Relaxed point defects in Y4Pd15Rh (P4/mmm)

Each is one defect in a periodic cell, named by the atoms that it adds and removes. Nearby atoms may have rearranged, and its site needn't be the most stable one. Unless it was free, the lattice is the bulk crystal's, which may come from another functional.

One interstitial H atom (HPd60Rh4Y16, net moment 2.5 μB), relaxed in r2SCAN with the lattice free:
81
Lattice="-4.0655 -4.0655 0 -8.1313 0.0003 0 20.3283 -0.0007 -40.4124" pbc="T T T"
Pd 10.167 -2.036 -38.383
Y 12.199 -0.004 -38.403
Y 16.263 -0.006 -38.402
Pd 14.227 -2.042 -38.337
Pd 10.167 -4.065 -36.321
Pd 8.138 -2.036 -36.321
Pd 12.197 -2.036 -36.323
Pd 10.167 -0.006 -36.323
Pd 10.168 -2.035 -34.264
Pd 14.233 -2.036 -34.267
Y 12.2 -0.003 -34.259
Y 16.266 -0.003 -34.26
Pd 8.134 -2.036 -32.223
Pd 12.201 -2.036 -32.223
Pd 10.167 -0.002 -32.223
Pd 14.233 -0.003 -32.223
Pd 6.102 -2.035 -30.333
Pd 10.168 -2.035 -30.334
Pd 8.135 -0.003 -30.333
Pd 12.2 -0.003 -30.333
Pd 8.135 -2.035 -28.444
Pd 12.2 -2.036 -28.444
Pd 10.167 -0.003 -28.444
Pd 14.233 -0.002 -28.444
Pd 6.102 -2.035 -26.403
Pd 10.167 -2.036 -26.402
Y 8.135 -0.003 -26.401
Y 12.2 -0.003 -26.401
Pd 4.069 -2.035 -24.34
Pd 8.135 -2.035 -24.34
Pd 6.102 -0.003 -24.34
Pd 10.167 -0.003 -24.34
Pd 2.036 -2.035 -22.288
Pd 6.102 -2.035 -22.288
Y 4.069 -0.002 -22.273
Y 8.135 -0.003 -22.273
Pd 0.003 -2.035 -20.214
Pd 4.069 -2.035 -20.214
Pd 2.036 -0.002 -20.214
Pd 6.102 -0.003 -20.214
Y 4.069 -0.003 -18.156
Y 8.135 -0.003 -18.156
Pd 2.036 -2.035 -18.14
Pd 6.102 -2.035 -18.14
Pd 0.003 -2.035 -16.088
Pd 4.069 -2.035 -16.088
Pd 2.036 -0.003 -16.088
Pd 6.102 -0.003 -16.088
Pd -2.03 -2.035 -14.026
Pd 2.036 -2.035 -14.025
Y 0.003 -0.002 -14.027
Y 4.069 -0.002 -14.027
Pd -4.062 -2.035 -11.985
Pd 0.003 -2.035 -11.985
Pd -2.029 -0.003 -11.985
Pd 2.036 -0.002 -11.985
Pd -2.029 -2.035 -10.094
Pd 2.036 -2.035 -10.096
Pd 0.003 -0.002 -10.095
Pd 4.069 -0.003 -10.095
Pd -4.063 -2.035 -8.205
Pd 0.004 -2.035 -8.205
Pd -2.03 -0.001 -8.205
Pd 2.036 -0.003 -8.205
Pd -6.095 -2.035 -6.162
Pd -2.029 -2.035 -6.164
Y -4.062 -0.002 -6.168
Y 0.003 -0.003 -6.169
Pd -2.03 -4.065 -4.107
Pd -4.059 -2.036 -4.107
Pd 0 -2.036 -4.105
Pd -2.03 -0.006 -4.105
Pd -6.101 -2.041 -2.091
Pd -2.03 -2.036 -2.045
Y -4.065 -0.005 -2.026
Y 0.002 -0.004 -2.025
Rh -10.166 -4.06 -0.008
Rh -8.139 -2.041 -0.008
Rh -4.055 -2.041 -0.008
H -5.924 -1.864 -0.008
Rh -2.036 -0.013 -0.008
